Relaxed point defects in InLuO3 (Ibca)

Each is one defect in a periodic cell, named by the atoms that it adds and removes. Nearby atoms may have rearranged, and its site needn't be the most stable one. Unless it was free, the lattice is the bulk crystal's, which may come from another functional.

One Lu vacancy (In16Lu15O48, net moment 1 μB), relaxed in r2SCAN:
79
Lattice="10.2553 0 0 10.2553 0 -10.273 20.5106 10.2838 0" pbc="T T T"
Lu 17.938 0.383 -10.26
Lu 28.193 5.429 -10.26
Lu 33.321 9.921 -10.26
Lu 30.681 7.737 -10.009
Lu 15.265 2.653 -9.903
O 32.875 6.639 -9.769
O 29.167 9.015 -9.164
O 13.764 1.207 -9.139
O 16.984 3.887 -9.122
O 19.402 1.54 -9.032
O 26.821 6.713 -8.97
O 34.819 8.73 -8.957
O 21.534 3.56 -8.922
O 29.697 6.211 -8.757
O 16.579 1.111 -8.683
O 31.989 9.029 -8.7
O 24.531 3.908 -8.437
In 15.053 0.041 -7.67
In 17.931 2.536 -7.713
In 23.055 2.612 -7.731
In 20.8 5.002 -7.653
In 28.211 7.706 -7.679
In 30.431 10.275 -7.727
In 25.988 5.102 -7.639
In 23.159 7.753 -7.623
O 11.471 1.064 -6.74
O 19.245 3.993 -6.691
O 26.836 9.151 -6.669
O 24.426 6.263 -6.63
O 21.634 6.669 -6.541
O 14.253 1.537 -6.352
O 29.646 8.691 -6.415
O 18.911 1.201 -6.276
O 16.532 3.519 -6.336
O 22.044 3.857 -6.176
O 27.221 6.381 -6.241
O 34.333 9.021 -6.184
Lu 20.484 2.513 -5.458
Lu 25.644 7.697 -5.411
Lu 12.81 0.351 -5.124
Lu 17.937 4.764 -5.124
Lu 23.065 5.417 -5.124
Lu 28.193 9.944 -5.124
Lu 15.391 2.513 -4.79
Lu 20.486 7.697 -4.836
O 13.831 3.857 -4.072
O 22.053 9.021 -4.064
O 6.708 1.201 -3.971
O 18.909 6.38 -4.006
O 11.367 1.537 -3.896
O 19.343 3.518 -3.912
O 26.74 8.691 -3.833
O 24.496 6.669 -3.707
O 16.63 3.993 -3.556
O 21.705 6.263 -3.618
O 29.55 9.151 -3.579
O 14.149 1.064 -3.508
In 10.567 0.041 -2.577
In 15.075 5.002 -2.594
In 20.143 5.102 -2.609
In 28.175 7.706 -2.568
In 22.972 7.753 -2.625
In 7.688 2.536 -2.535
In 12.82 2.612 -2.517
In 25.955 10.275 -2.52
O 11.344 3.908 -1.811
O 9.041 1.111 -1.565
O 16.434 6.211 -1.491
O 24.397 9.029 -1.547
O 14.342 3.56 -1.326
O 19.31 6.713 -1.278
O 21.567 8.73 -1.291
O 6.218 1.54 -1.216
O 11.856 1.207 -1.109
O 18.891 3.887 -1.125
O 27.219 9.015 -1.084
O 23.512 6.637 -0.48
Lu 10.355 2.653 -0.345
Lu 25.705 7.737 -0.239
